Relaxed surfaces of Zr2Si3TeIn2 (Cmcm)

Miller indices refer to the conventional cell with roughly a = 3.7 Å, b = 48.7 Å, c = 3.7 Å. A slab's termination, or an adsorbate's site, needn't be the most stable one. Unless it was free, the lattice is the bulk crystal's, which may come from another functional.

A (010) slab (4 In, 6 Si, 2 Te and 4 Zr atoms), relaxed in r2SCAN+rVV10 with the first 9 atoms held:
16
Lattice="3.6779 0 0 0 3.6917 0 0 0 37.22" pbc="T T F"
Zr 0.919 0 13.113
Si 2.758 1.846 13.893
Si 0.919 1.846 15.438
Zr 2.758 0 16.218
Si 0.919 0 18.377
Si 2.758 1.846 18.371
Zr 0.919 1.846 20.473
Te 2.758 0 21.83
In 0.919 1.846 24.113
Te 0.919 0 7.453
Zr 2.758 1.846 8.844
Si 2.758 0 10.952
Si 0.919 1.846 10.958
In 2.758 0 26.05
In 0.919 1.846 27.921
In 2.758 0 29.858

A (171) slab (20 In, 30 Si, 10 Te and 20 Zr atoms), relaxed in r2SCAN+rVV10:
80
Lattice="5.2111 0 0 1.2684 26.1447 0 0 0 27.0716" pbc="T T F"
Te 4.627 11.719 7.668
Zr 1.981 17.748 7.682
Si 4.595 18.648 7.764
In 2.04 2.956 8.133
Si 3.268 15.315 8.077
Si 5.95 15.295 8.064
Zr 2.017 12.906 8.42
In 4.646 4.714 8.501
Te 3.29 25.822 8.668
In 2.041 6.549 9.079
In 4.632 8.805 9.074
Zr 5.893 24.866 9.197
Si 3.232 19.628 9.369
Si 2.017 22.523 9.582
Si 4.553 22.544 9.593
Zr 5.857 20.131 9.886
In 4.641 1.957 10.001
Zr 4.61 16.877 9.96
Te 2.027 10.601 10.214
Si 2.033 17.59 10.267
Si 0.742 14.366 10.37
Si 3.294 14.36 10.373
Zr 4.631 11.949 10.725
In 2.028 3.809 11.057
In 4.638 5.899 11.353
Zr 3.29 24.118 11.462
Si 1.97 21.683 11.921
Si 4.617 21.687 11.918
In 2.032 7.391 12.034
Si 5.903 18.48 12.005
Te 5.896 25.362 11.95
Zr 3.311 19.215 12.264
Zr 2.004 15.876 12.391
Te 4.64 9.709 12.643
In 2.028 1.208 12.733
Si 4.616 16.566 12.655
Si 0.719 13.385 12.755
Si 3.344 13.393 12.759
In 4.635 3.108 13.057
Zr 2.034 10.957 13.139
Zr 5.91 23.156 13.933
In 2.04 4.86 14.015
In 4.648 6.76 14.338
Si 2.014 20.728 14.317
Si 4.6 20.72 14.312
Si 3.328 17.547 14.416
Te 3.304 24.404 14.428
Zr 5.94 18.237 14.68
Zr 4.634 14.898 14.808
In 4.644 0.577 15.038
Te 2.048 8.751 15.121
Si 2.041 15.633 15.067
Si 0.763 12.43 15.151
Si 3.327 12.425 15.154
Zr 4.655 9.995 15.61
In 2.038 2.069 15.718
In 4.648 4.16 16.015
Zr 3.313 22.164 16.346
Si 1.991 19.747 16.701
Si 4.651 19.752 16.698
Si 5.911 16.523 16.804
Te 5.917 23.512 16.858
In 2.035 6.011 17.07
Zr 3.334 17.235 17.112
Zr 2.087 13.981 17.185
Si 0.716 11.59 17.49
Si 3.392 11.569 17.478
Si 4.712 14.484 17.702
Zr 2.051 9.247 17.874
In 4.635 1.419 17.993
In 3.312 25.308 17.998
Te 4.654 8.291 18.403
In 2.029 3.254 18.571
Zr 5.927 21.206 18.652
In 4.636 5.013 18.939
Si 1.995 18.818 19.008
Si 4.676 18.798 18.995
Si 3.349 15.465 19.308
Zr 5.963 16.365 19.39
Te 3.317 22.394 19.403

A (111) slab (24 In, 36 Si, 12 Te and 24 Zr atoms), relaxed in r2SCAN+rVV10:
96
Lattice="5.2111 0 0 -1.3077 24.5373 0 0 0 29.7043" pbc="T T F"
Te 1.973 6.324 7.486
Si 4.536 0.555 7.696
Si 3.262 20.916 7.727
Si 0.74 21.01 7.736
Zr 1.955 1.326 7.948
In 3.094 9.491 8.109
Te -0.607 17.544 8.137
Zr 4.58 5.424 8.186
In 0.455 11.134 8.243
In 3.002 13.02 8.372
In 0.429 14.706 8.599
Zr 1.984 18.776 8.623
Si 1.909 23.33 8.604
Zr -0.69 22.903 9.003
Si 0.671 3.365 9.272
Si 3.274 3.358 9.278
Si 0.679 20.622 10.16
Si 3.276 20.623 10.157
Si 2.03 0.394 10.371
Zr 4.595 1.19 10.467
Zr 1.97 5.458 10.58
Te 4.576 6.861 10.584
In 1.596 9.281 10.811
In 4.173 10.922 10.983
Te 1.99 17.031 11.013
In 1.476 12.793 11.123
Zr -0.62 18.4 11.146
In 4.033 14.484 11.154
Zr 1.986 22.65 11.54
Si -0.625 23.424 11.608
Si 0.673 3.315 11.824
Si 3.282 3.326 11.819
Si 0.682 20.385 12.695
Si 3.296 20.39 12.698
Si 4.592 0.341 12.986
Zr 1.979 1.11 13.03
Zr 4.595 5.378 13.239
Te 1.99 6.692 13.265
In -0.429 8.92 13.395
In 2.171 10.788 13.56
In -0.493 12.773 13.687
In 2.083 14.651 13.692
Te -0.612 16.876 13.708
Zr 1.997 18.193 13.819
Zr -0.612 22.463 14.107
Si 1.991 23.255 14.16
Si 0.688 3.218 14.422
Si 3.285 3.214 14.424
Si 0.697 20.216 15.281
Si 3.294 20.213 15.282
Si 1.991 0.176 15.544
Zr 4.593 0.968 15.597
Zr 1.985 5.237 15.886
Te 4.594 6.554 15.996
In 1.899 8.779 16.012
In 4.475 10.657 16.017
In 1.811 12.643 16.145
In 4.411 14.51 16.309
Te 1.992 16.739 16.44
Zr -0.613 18.053 16.465
Zr 2.003 22.321 16.675
Si -0.61 23.09 16.718
Si 0.685 3.041 17.007
Si 3.3 3.046 17.01
Si 0.7 20.105 17.886
Si 3.309 20.115 17.88
Si 4.607 0.007 18.097
Zr 1.996 0.78 18.165
Zr 4.602 5.03 18.558
In -0.052 8.947 18.551
In 2.506 10.637 18.581
Te 1.992 6.4 18.691
In -0.191 12.509 18.721
In 2.386 14.15 18.893
Te -0.594 16.569 19.12
Zr 2.012 17.972 19.125
Zr -0.613 22.241 19.237
Si 1.952 23.037 19.334
Si 0.706 2.807 19.548
Si 3.303 2.809 19.544
Si 0.708 20.073 20.426
Si 3.311 20.065 20.432
Zr 4.672 0.528 20.701
Si 2.073 0.1 21.1
Zr 1.998 4.654 21.081
In 3.553 8.725 21.105
In 0.98 10.411 21.332
In 3.527 12.297 21.462
Zr -0.598 18.007 21.518
Te 4.589 5.887 21.567
In 0.888 13.939 21.595
Zr 2.027 22.105 21.757
Si 3.242 2.42 21.968
Si 0.72 2.515 21.978
Si -0.554 22.876 22.008
Te 2.009 17.107 22.219

A (061) slab (16 In, 24 Si, 8 Te and 16 Zr atoms), relaxed in r2SCAN+rVV10:
64
Lattice="3.6917 0 0 1.8459 26.8723 0 0 0 27.7888" pbc="T T F"
Te 3.692 5.712 6.949
Si 3.692 24.434 7.691
Si 3.692 1.957 7.881
In 3.692 14.004 7.939
Si 3.692 20.691 8.331
Zr 1.846 3.987 8.477
Zr 1.846 26.257 8.683
In 1.846 7.06 9.014
In 1.846 11.704 9.048
Zr 1.846 22.808 9.04
Zr 3.692 18.224 9.201
Si 1.846 1.39 9.443
In 3.692 9.37 9.728
Si 1.846 20.11 9.881
Te 1.846 16.122 10.023
Si 3.692 24.779 10
Te 3.692 4.592 10.67
Si 3.692 22.649 11.031
Si 3.692 0.703 11.182
In 3.692 13.199 11.243
Si 3.692 19.308 11.656
Zr 1.846 2.655 11.981
Zr 1.846 24.872 11.993
In 1.846 10.824 12.133
Zr 3.692 16.632 12.367
Zr 1.846 21.282 12.486
In 3.692 8.261 12.612
Si 1.846 0.011 12.845
In 1.846 5.856 13.292
Si 1.846 18.545 13.259
Si 3.692 23.392 13.321
Te 1.846 14.687 13.572
Te 3.692 3.124 14.217
In 3.692 11.955 14.497
Si 3.692 21.292 14.468
Si 1.846 26.139 14.53
Si 3.692 17.8 14.944
In 1.846 9.551 15.177
Zr 1.846 23.402 15.303
Zr 1.846 1.179 15.421
In 3.692 6.987 15.656
Zr 3.692 15.156 15.808
Zr 1.846 19.812 15.796
Si 3.692 25.376 16.133
In 1.846 4.613 16.546
Si 1.846 17.108 16.607
Si 3.692 22.035 16.758
Te 1.846 13.219 17.119
Te 3.692 1.69 17.766
Si 3.692 19.905 17.789
Si 1.846 24.574 17.908
In 1.846 8.442 18.06
Si 3.692 16.421 18.346
Zr 3.692 26.46 18.588
In 3.692 6.107 18.741
Zr 1.846 21.876 18.749
In 3.692 10.752 18.775
Zr 1.846 18.427 19.106
Zr 3.692 13.825 19.312
Si 3.692 23.993 19.457
In 1.846 3.807 19.85
Si 1.846 15.854 19.908
Si 3.692 20.25 20.098
Te 1.846 12.1 20.84

A (151) slab (20 In, 30 Si, 10 Te and 20 Zr atoms), relaxed in r2SCAN+rVV10:
80
Lattice="5.2111 0 0 -1.3273 25.3537 0 0 0 28.3832" pbc="T T F"
Te 2.007 4.181 7.225
Zr 4.612 3.167 7.735
Si 0.705 0.904 8.408
Si 3.298 0.914 8.428
In 3.719 6.729 8.593
Si 0.678 23.206 8.591
Zr 3.267 23.943 9.037
In 1.152 8.419 9.146
In 1.356 11.812 9.395
Si -0.678 21.461 9.369
Zr 1.942 20.756 9.512
In 3.894 10.18 9.656
Zr 2.005 2.709 10.041
Si 0.697 18.328 10.149
Si 3.26 18.342 10.142
Te -0.617 14.79 10.17
Te 4.629 4.078 10.381
Si 0.68 0.364 10.825
Si 3.32 0.366 10.828
Zr 1.99 16.007 10.779
In 1.864 6.243 11.244
Si 3.288 22.503 11.247
Zr 0.657 23.305 11.454
In 4.469 7.837 11.709
Zr -0.625 20.077 11.895
In 4.559 12.129 11.96
In 1.831 9.91 12.062
Si 1.977 20.744 12.131
Zr 4.615 2.093 12.64
Si 0.715 17.64 12.568
Si 3.273 17.641 12.563
Te 1.992 13.963 12.83
Te 2.009 3.346 12.946
Zr -0.612 15.266 13.201
Si -0.611 25.062 13.316
Si 1.972 25.063 13.327
In 4.618 5.363 13.611
Si 0.677 21.922 13.778
Zr 3.281 22.649 13.955
In 2.061 7.157 14.18
In 4.556 9.495 14.203
Zr 2.009 19.356 14.429
Si -0.599 20.083 14.606
In 1.999 11.288 14.772
Si 0.69 16.943 15.067
Si 3.318 16.942 15.057
Zr 2.018 1.385 15.182
Te -0.603 13.305 15.438
Te 4.625 2.688 15.553
Zr 2.002 14.558 15.743
Si -0.636 24.365 15.815
Si 2.016 24.364 15.82
In 4.786 6.741 16.321
Si 3.313 21.261 16.252
In 2.058 4.522 16.424
Zr 0.704 21.928 16.488
In 2.148 8.814 16.674
Zr -0.579 18.7 16.929
In -0.458 10.409 17.14
Si 2.001 19.502 17.136
Zr 4.627 0.645 17.604
Si 0.725 16.288 17.558
Si 3.297 16.285 17.556
Te 1.988 12.573 18.002
Te 2.023 1.861 18.213
Si -0.619 23.677 18.234
Si 2.029 23.663 18.241
Zr -0.599 13.943 18.342
In 2.723 6.471 18.727
Zr 3.347 21.249 18.871
In 0.05 4.84 18.988
Si 0.756 20.544 19.014
In 0.253 8.233 19.237
Zr 2.023 18.062 19.346
In 2.897 9.923 19.79
Si -0.6 18.799 19.792
Si 0.701 15.747 19.975
Si 3.319 15.737 19.955
Zr 2.005 13.484 20.648
Te -0.601 12.47 21.159

A (151) slab (28 In, 42 Si, 14 Te and 28 Zr atoms), relaxed in r2SCAN+rVV10:
112
Lattice="5.2111 0 0 -1.3273 25.3537 0 0 0 33.4194" pbc="T T F"
Te 2.028 4.084 7.099
Zr 4.628 3.123 7.676
In 3.732 6.658 8.34
Si 0.736 0.862 8.377
Si 3.31 0.872 8.399
Si 0.691 23.159 8.601
In 1.141 8.288 8.73
Zr 3.286 23.91 9.04
In 3.838 10.09 9.272
In 1.289 11.634 9.25
Si -0.665 21.44 9.425
Zr 1.955 20.733 9.562
Zr 2.028 2.699 9.978
Te -0.609 14.758 10.195
Si 0.71 18.3 10.18
Si 3.268 18.311 10.181
Te 4.657 4.103 10.292
Si 0.699 0.362 10.794
Si 3.331 0.363 10.799
Zr 1.997 15.967 10.835
In 2.015 6.388 11.112
Si 3.297 22.504 11.284
In 4.645 7.947 11.414
Zr 0.668 23.31 11.477
In -0.598 12.027 11.829
In 1.997 10.033 11.94
Zr -0.618 20.062 11.929
Si 1.985 20.747 12.176
Zr 4.625 2.123 12.568
Si 0.716 17.619 12.6
Si 3.282 17.619 12.595
Te 2.017 3.431 12.855
Te 1.998 13.894 12.88
Zr -0.605 15.232 13.222
Si -0.61 25.095 13.302
Si 1.986 25.098 13.309
In 4.617 5.558 13.448
Si 0.682 21.942 13.803
In 4.576 9.501 14.007
Zr 3.285 22.685 14.005
In 2 7.445 14.078
Zr 1.997 19.34 14.458
Si -0.605 20.106 14.633
In 1.98 10.943 14.985
Zr 2.021 1.458 15.097
Si 0.693 16.898 15.091
Si 3.314 16.904 15.092
Te 4.625 2.747 15.443
Te -0.602 13.246 15.415
Zr 2.004 14.531 15.781
Si -0.611 24.444 15.821
Si 1.997 24.449 15.823
In 2.031 5.007 16.266
In 4.626 6.842 16.259
Si 3.303 21.24 16.283
Zr 0.697 22.009 16.497
Zr -0.598 18.657 16.923
Si 2.006 19.426 17.136
In 2.011 8.471 17.16
In 4.605 10.306 17.154
Zr 4.632 0.782 17.639
Si 0.709 16.223 17.598
Si 3.312 16.218 17.596
Te 2.028 2.066 18.005
Te 2.011 12.565 17.976
Zr -0.596 13.855 18.323
Si -0.595 23.769 18.328
Si 1.996 23.762 18.327
In 4.656 4.369 18.434
Si 0.703 20.56 18.786
Zr 3.312 21.326 18.962
In 4.637 7.868 19.342
In 2.061 5.811 19.413
Zr 2.024 17.981 19.414
Si -0.584 18.724 19.617
In 2.019 9.755 19.972
Si 0.708 15.571 20.118
Si 3.323 15.568 20.11
Zr 2.03 0.081 20.198
Te 4.638 1.419 20.539
Te -0.591 11.882 20.564
Si -0.618 23.047 20.82
Si 2.028 23.048 20.824
Zr 2.012 13.19 20.851
Si 3.324 19.919 21.243
In 4.639 5.28 21.48
Zr 0.716 20.604 21.49
In 2.024 3.286 21.591
Zr -0.57 17.356 21.942
In 1.992 7.366 22.005
Si 2.012 18.162 22.135
In 4.621 8.924 22.307
Si 3.306 14.949 22.621
Si 0.726 14.95 22.626
Zr 3.312 24.699 22.585
Te 1.98 11.21 23.127
Te 2.034 0.554 23.224
Si -0.612 22.366 23.24
Si 2.042 22.355 23.238
Zr -0.602 12.614 23.442
Zr 3.355 19.933 23.857
Si 0.763 19.227 23.994
In 2.799 5.223 24.148
In 0.136 3.679 24.169
Zr 2.023 16.756 24.379
In 0.285 7.024 24.689
Si -0.593 17.508 24.819
Si 3.327 14.44 25.021
Si 0.689 14.451 25.043
In 2.905 8.655 25.079
Zr 2.008 12.19 25.743
Te 4.608 11.229 26.32

A (151) slab (20 In, 30 Si, 10 Te and 20 Zr atoms), relaxed in r2SCAN+rVV10 with the first 32 atoms held:
80
Lattice="5.2111 0 0 -1.3273 25.3537 0 0 0 27.495" pbc="T T F"
In 4.611 9.255 11.476
Zr 1.996 19.335 11.46
Si -0.61 20.089 11.661
In 2.006 11.035 11.95
Zr 2.015 1.429 12.092
Si 0.698 16.914 12.165
Si 3.304 16.919 12.166
Te 4.621 2.741 12.441
Te -0.6 13.241 12.536
Si -0.61 24.417 12.811
Si 1.996 24.422 12.812
Zr 2.006 14.553 12.885
In 2.015 4.947 13.027
Si 3.304 21.247 13.316
In 4.621 6.727 13.501
Zr 0.698 22.001 13.517
In 2.015 8.585 13.994
Zr -0.6 18.665 13.978
Si 2.006 19.419 14.179
In 4.621 10.366 14.468
Zr 4.631 0.76 14.61
Si 0.708 16.249 14.684
Si 3.313 16.244 14.683
Te 2.025 2.071 14.959
Te 2.015 12.572 15.054
Si 2.006 23.748 15.329
Si -0.6 23.752 15.331
Zr -0.59 13.883 15.403
In 4.631 4.278 15.545
Si 0.708 20.578 15.835
In 2.025 6.058 16.019
Zr 3.313 21.331 16.035
Te -0.604 15.258 7.162
Si 3.444 0.035 7.978
Si 0.752 0.21 7.991
Zr 2.001 15.97 8.056
Si 3.285 22.672 8.112
In 1.941 6.178 8.265
In 4.553 7.903 8.635
Zr 0.653 23.249 8.565
Si 1.968 20.824 8.934
Zr -0.64 20.062 9.036
In 1.965 9.718 9.127
In 4.579 11.591 9.281
Te 2.048 3.201 9.511
Zr 4.646 1.921 9.551
Si 0.677 17.645 9.683
Si 3.317 17.634 9.695
Te 1.997 13.889 9.935
Zr -0.607 15.245 10.343
Si -0.614 25.006 10.364
Si 1.995 25.008 10.376
In 4.573 5.427 10.547
Si 0.708 21.827 10.803
Zr 3.286 22.616 11.004
In 1.989 7.315 11.152
In 4.648 7.997 16.343
Zr 2.023 18.051 16.491
Si -0.61 18.839 16.692
In 2.063 9.885 16.948
Si 0.713 15.66 17.131
Si 3.314 15.658 17.119
Zr 2.032 0.067 17.152
Te 4.639 1.424 17.56
Si -0.579 23.021 17.812
Si 1.992 23.032 17.8
Zr 1.991 13.391 17.944
Te -0.623 12.112 17.984
In 2.057 3.722 18.214
In 4.672 5.595 18.368
Zr 0.739 20.604 18.459
Si 3.341 19.842 18.561
In 2.083 7.409 18.86
Zr -0.555 17.417 18.93
In 4.696 9.134 19.23
Si 2.024 17.995 19.383
Zr 3.308 24.696 19.439
Si 0.674 15.103 19.504
Si 3.193 15.278 19.517
Te 2.029 0.054 20.333

A (131) slab (20 In, 30 Si, 10 Te and 20 Zr atoms), relaxed in r2SCAN+rVV10:
80
Lattice="5.2111 0 0 1.2881 24.8124 0 0 0 27.3219" pbc="T T F"
Te 4.574 5.6 7.261
Si 1.95 23.18 7.682
Zr 1.966 4.647 7.831
Zr 4.557 22.308 7.775
In 1.962 8.19 8.241
Si 3.301 19.994 8.633
Si 5.848 20.014 8.634
Si 0.625 2.488 8.708
Si 3.307 2.464 8.706
In 4.568 9.934 8.657
In 4.578 13.357 8.795
Te 1.987 16.462 8.92
In 1.968 11.675 8.971
Si 5.809 24.481 9.059
Zr 4.589 17.731 9.426
Zr 1.93 0.212 9.485
Zr 4.578 4.417 10.204
Zr 1.974 21.896 10.196
Si 4.61 22.641 10.347
Te 1.973 5.752 10.404
In 4.582 7.858 10.876
In 1.99 13.995 10.936
Si 3.311 19.517 11.077
Si 5.869 19.514 11.079
Si 3.258 2.147 11.168
Si 0.696 2.15 11.161
In 1.979 9.563 11.247
In 4.593 11.564 11.44
Te 4.599 15.859 11.64
Zr 1.992 17.205 11.89
Si 3.272 23.851 11.887
Zr 5.886 24.615 11.996
Zr 1.988 4.004 12.835
Zr 4.58 21.382 12.769
Si 1.98 22.105 12.894
Te 4.593 5.267 13.047
In 1.988 7.345 13.45
In 2 11.531 13.588
Si 3.293 19.013 13.613
Si 5.916 19.022 13.615
Si 0.681 1.686 13.707
Si 3.304 1.695 13.709
In 4.598 9.177 13.733
In 4.609 13.363 13.872
Te 2.004 15.441 14.274
Si 5.905 23.415 14.428
Zr 4.609 16.704 14.486
Zr 3.305 24.139 14.553
Zr 1.999 20.905 15.326
Zr 4.605 3.503 15.432
Si 4.614 21.669 15.435
Te 1.999 4.849 15.682
In 2.004 9.144 15.882
In 4.619 11.145 16.075
Si 0.728 1.194 16.243
Si 3.286 1.191 16.245
Si 3.339 18.562 16.154
Si 5.901 18.558 16.16
In 4.607 6.714 16.386
In 2.015 12.85 16.445
Te 4.624 14.956 16.918
Si 3.275 22.88 16.975
Zr 2.02 16.291 17.118
Zr 5.912 23.625 17.126
Zr 4.667 20.496 17.837
Zr 2.008 2.977 17.896
Si 2.077 21.039 18.263
Te 4.611 4.247 18.402
In 4.63 9.033 18.351
In 2.019 7.352 18.527
Si 3.29 18.244 18.616
Si 5.972 18.22 18.614
Si 0.749 0.694 18.688
Si 3.297 0.715 18.689
In 2.03 10.774 18.665
In 4.635 12.518 19.081
Zr 4.631 16.062 19.491
Zr 3.329 23.213 19.547
Si 5.935 22.341 19.64
Te 2.024 15.109 20.061

A (131) slab (28 In, 42 Si, 14 Te and 28 Zr atoms), relaxed in r2SCAN+rVV10:
112
Lattice="5.2111 0 0 1.2881 24.8124 0 0 0 32.468" pbc="T T F"
Te 4.603 5.306 6.947
Zr 1.991 4.408 7.649
Si 1.966 22.968 7.7
Zr 4.572 22.11 7.825
In 0.661 8.006 8.009
In 3.26 9.528 8.034
In 0.813 11.473 8.435
In 3.457 12.833 8.549
Si 0.639 2.294 8.578
Si 3.354 2.271 8.569
Si 3.301 19.82 8.736
Si 5.853 19.84 8.737
Si 5.832 24.313 9.041
Te 1.973 16.323 9.094
Zr 1.955 0.055 9.439
Zr 4.581 17.581 9.607
Zr 4.616 4.288 9.987
Te 2.033 5.714 10.126
Zr 1.988 21.764 10.256
Si 4.625 22.519 10.389
In 4.522 8.222 10.817
In 1.961 9.832 10.855
Si 0.717 2.058 11.036
Si 3.288 2.059 11.041
In 1.968 13.793 11.045
Si 3.302 19.413 11.195
Si 5.869 19.41 11.193
In 4.627 11.861 11.364
Te 4.577 15.749 11.869
Si 3.284 23.782 11.885
Zr 5.899 24.565 11.974
Zr 1.979 17.112 12.063
Zr 2.008 3.988 12.604
Te 4.612 5.341 12.752
Zr 4.582 21.323 12.835
Si 1.987 22.067 12.934
In 1.998 7.531 13.066
In 2.001 11.457 13.422
Si 0.699 1.709 13.597
Si 3.316 1.715 13.598
In 4.619 9.442 13.697
Si 3.285 18.961 13.743
Si 5.902 18.971 13.745
In 4.595 13.008 14.285
Te 1.988 15.371 14.449
Si 5.906 23.41 14.428
Zr 3.305 24.194 14.555
Zr 4.595 16.682 14.681
Zr 4.62 3.608 15.191
Te 2.012 4.927 15.392
Zr 1.989 20.905 15.37
Si 4.6 21.692 15.482
In 2.016 9.088 15.78
In 4.63 7.223 16.04
Si 0.713 1.333 16.163
Si 3.32 1.327 16.165
Si 3.297 18.56 16.303
Si 5.904 18.554 16.305
In 1.987 12.665 16.428
In 4.601 10.8 16.688
Si 3.305 23.007 16.986
Te 4.605 14.96 17.076
Zr 5.916 23.795 17.098
Zr 1.997 16.279 17.277
Zr 2.022 3.205 17.787
Zr 4.6 20.506 17.913
Te 4.629 4.516 18.019
Si 1.999 21.29 18.04
In 2.022 6.879 18.183
Si 0.715 0.916 18.723
Si 3.332 0.926 18.725
In 1.998 10.446 18.771
Si 3.301 18.172 18.87
Si 5.918 18.179 18.871
In 4.616 8.43 19.046
In 4.619 12.356 19.402
Si 5.918 22.633 19.534
Zr 3.323 23.377 19.633
Te 2.005 14.547 19.716
Zr 4.608 15.899 19.864
Zr 4.638 2.776 20.405
Zr 2.006 20.135 20.494
Te 2.04 4.139 20.599
Si 4.621 20.918 20.583
In 1.99 8.026 21.104
Si 0.748 0.477 21.275
Si 3.315 0.474 21.273
In 4.649 6.095 21.423
Si 3.329 17.828 21.427
Si 5.9 17.829 21.432
In 4.656 10.055 21.613
In 2.095 11.666 21.651
Si 3.28 22.181 22.079
Zr 5.917 22.936 22.212
Te 4.584 14.174 22.342
Zr 2.001 15.6 22.481
Zr 2.036 2.307 22.861
Zr 4.662 19.833 23.029
Te 4.644 3.564 23.374
Si 2.073 20.387 23.427
Si 0.764 0.048 23.731
Si 3.316 0.067 23.732
In 3.159 7.054 23.919
Si 3.263 17.616 23.899
Si 5.978 17.594 23.89
In 0.592 8.414 24.033
In 3.357 10.36 24.434
In 0.744 11.882 24.459
Zr 3.333 22.59 24.643
Zr 4.626 15.48 24.819
Si 5.939 21.732 24.768
Te 2.014 14.581 25.521

A (131) slab (20 In, 30 Si, 10 Te and 20 Zr atoms), relaxed in r2SCAN+rVV10:
80
Lattice="5.2111 0 0 1.2881 24.8124 0 0 0 27.7477" pbc="T T F"
Si 3.307 19.842 7.848
Si 5.854 19.771 7.844
In 4.865 13.894 7.967
Si 5.834 23.96 8.087
Te 1.943 16.294 8.155
Te 2.031 5.077 8.379
In 1.821 11.555 8.407
Zr 3.255 24.724 8.392
Zr 4.563 17.554 8.607
Si 4.509 22.129 8.856
Zr 4.627 4.031 8.979
Zr 1.909 21.683 9.251
In 2.879 7.826 9.555
In 5.456 9.207 9.638
Si 0.719 1.886 9.85
Si 3.3 1.878 9.847
Si 3.279 19.333 10.255
Si 5.864 19.329 10.253
In 4.392 11.892 10.427
In 1.919 13.832 10.543
Si 3.339 23.619 10.733
Te 4.567 15.78 10.922
Zr 5.903 24.43 10.888
Zr 1.966 17.059 11.15
Zr 2.021 3.875 11.338
Te 4.635 5.306 11.465
Zr 4.589 21.286 11.739
Si 1.981 22.05 11.878
Si 0.703 1.643 12.392
Si 3.318 1.649 12.39
In 1.714 7.785 12.358
In 1.757 11.262 12.473
In 4.309 9.445 12.551
Si 3.286 18.96 12.791
Si 5.885 18.964 12.797
In 4.508 13.238 13.204
Si 5.897 23.409 13.35
Zr 3.289 24.158 13.432
Te 1.975 15.413 13.633
Zr 4.584 16.705 13.786
Zr 4.629 3.593 13.961
Te 2.027 4.885 14.115
Zr 2.001 20.952 14.315
Si 4.604 21.701 14.398
In 4.705 7.06 14.544
Si 0.716 1.338 14.957
Si 3.327 1.334 14.951
In 4.903 10.853 15.197
In 2.245 9.036 15.274
In 2.287 12.513 15.389
Si 5.895 18.649 15.358
Si 3.299 18.655 15.355
Si 3.308 23.061 15.87
Zr 5.912 23.824 16.008
Te 4.577 14.992 16.283
Zr 1.98 16.423 16.41
Zr 2.036 3.239 16.598
Te 4.646 4.518 16.825
Zr 4.597 20.681 16.86
Si 1.951 21.492 17.015
In 2.082 6.466 17.205
In 4.82 8.406 17.321
Si 0.723 0.965 17.493
Si 3.349 0.969 17.495
Si 3.283 18.412 17.898
Si 5.912 18.42 17.901
In 3.757 11.091 18.11
In 1.123 12.472 18.193
Zr 3.38 23.427 18.496
Zr 4.586 16.267 18.769
Si 5.991 22.982 18.892
Zr 4.649 2.744 19.141
In 2.181 8.742 19.341
Te 1.971 15.221 19.369
Zr 2.034 20.386 19.355
Te 2.058 4.004 19.593
Si 4.666 21.15 19.661
In 4.348 6.404 19.781
Si 0.694 0.456 19.9
Si 3.359 0.527 19.904

A (131) slab (28 In, 42 Si, 14 Te and 28 Zr atoms), relaxed in r2SCAN+rVV10:
112
Lattice="5.2111 0 0 1.2881 24.8124 0 0 0 32.8937" pbc="T T F"
In 5.428 12.004 7.669
Si 5.85 19.842 7.808
Si 3.328 19.912 7.825
Te 1.968 16.319 8.035
In 2.855 10.659 8.121
Si 5.845 24.001 8.122
Te 2.035 5.061 8.434
Zr 3.27 24.751 8.438
Zr 4.576 17.611 8.549
Si 4.524 22.16 8.875
Zr 4.63 4.036 9.047
Zr 1.924 21.72 9.249
In 2.977 7.779 9.567
In 5.536 9.322 9.571
In 1.76 13.736 9.757
Si 0.72 1.888 9.917
Si 3.309 1.879 9.915
Si 3.291 19.357 10.213
Si 5.871 19.355 10.206
In 4.278 12.037 10.561
Te 4.578 15.734 10.808
Si 3.347 23.63 10.778
Zr 5.914 24.427 10.937
Zr 1.973 17.071 11.035
Zr 2.023 3.865 11.41
Te 4.636 5.292 11.542
Zr 4.598 21.27 11.756
Si 1.988 22.033 11.89
In 1.578 7.769 12.204
In 1.721 11.379 12.318
Si 0.711 1.619 12.454
Si 3.318 1.627 12.452
In 4.224 9.392 12.485
Si 3.288 18.927 12.724
Si 5.9 18.93 12.729
In 4.564 13.246 13.263
Te 1.983 15.335 13.424
Si 5.907 23.381 13.386
Zr 3.297 24.133 13.481
Zr 4.594 16.651 13.652
Zr 4.629 3.558 14.007
Te 2.025 4.911 14.175
Zr 2.003 20.872 14.316
Si 4.608 21.662 14.42
In 4.79 7.141 14.792
Si 0.716 1.307 15.033
Si 3.319 1.302 15.033
In 2.213 9.01 15.023
In 4.842 10.842 15.25
Si 3.302 18.537 15.276
Si 5.91 18.529 15.275
In 2.183 12.574 15.458
Si 3.304 22.997 15.917
Zr 5.908 23.79 16.045
Te 4.615 14.969 16.084
Zr 2.005 16.27 16.259
Zr 2.017 3.207 16.635
Te 4.618 4.509 16.809
Zr 4.612 20.5 16.849
Si 2.005 21.292 16.976
In 1.838 6.903 17.435
Si 0.719 0.941 17.617
Si 3.323 0.948 17.619
In 4.391 8.635 17.643
In 1.808 10.467 17.87
Si 3.305 18.17 17.86
Si 5.914 18.175 17.86
In 4.443 12.336 18.101
Si 5.912 22.627 18.474
Zr 3.306 23.417 18.578
Te 1.996 14.566 18.719
Zr 4.603 15.919 18.887
Zr 4.638 2.826 19.241
Zr 2.012 20.156 19.413
Te 2.038 4.142 19.47
Si 4.613 20.909 19.508
In 4.669 6.231 19.63
Si 0.733 0.55 20.17
Si 3.332 0.547 20.165
In 5.009 10.085 20.409
Si 3.31 17.858 20.44
Si 5.914 17.85 20.442
In 2.3 8.098 20.575
In 2.443 11.709 20.689
Si 3.321 22.257 21.004
Zr 5.922 23.02 21.138
Te 4.596 14.185 21.351
Zr 1.998 15.613 21.484
Zr 2.049 2.406 21.859
Zr 4.606 19.862 21.957
Te 4.654 3.743 22.086
Si 1.962 20.66 22.116
In 4.955 7.44 22.333
Si 0.731 0.121 22.681
Si 3.361 0.122 22.688
Si 3.301 17.59 22.976
Si 5.923 17.599 22.979
In 2.261 5.741 23.137
In 3.697 10.155 23.323
In 1.045 11.698 23.327
Zr 3.385 22.569 23.645
Zr 4.602 15.441 23.847
Si 5.997 22.129 24.019
Zr 4.657 1.866 24.345
Te 1.986 14.416 24.459
Zr 2.039 19.538 24.456
In 1.166 8.818 24.773
Si 4.675 20.289 24.772
Te 2.054 3.158 24.858
Si 1.981 24.378 25.069
Si 4.67 24.447 25.085
In 3.804 7.473 25.225
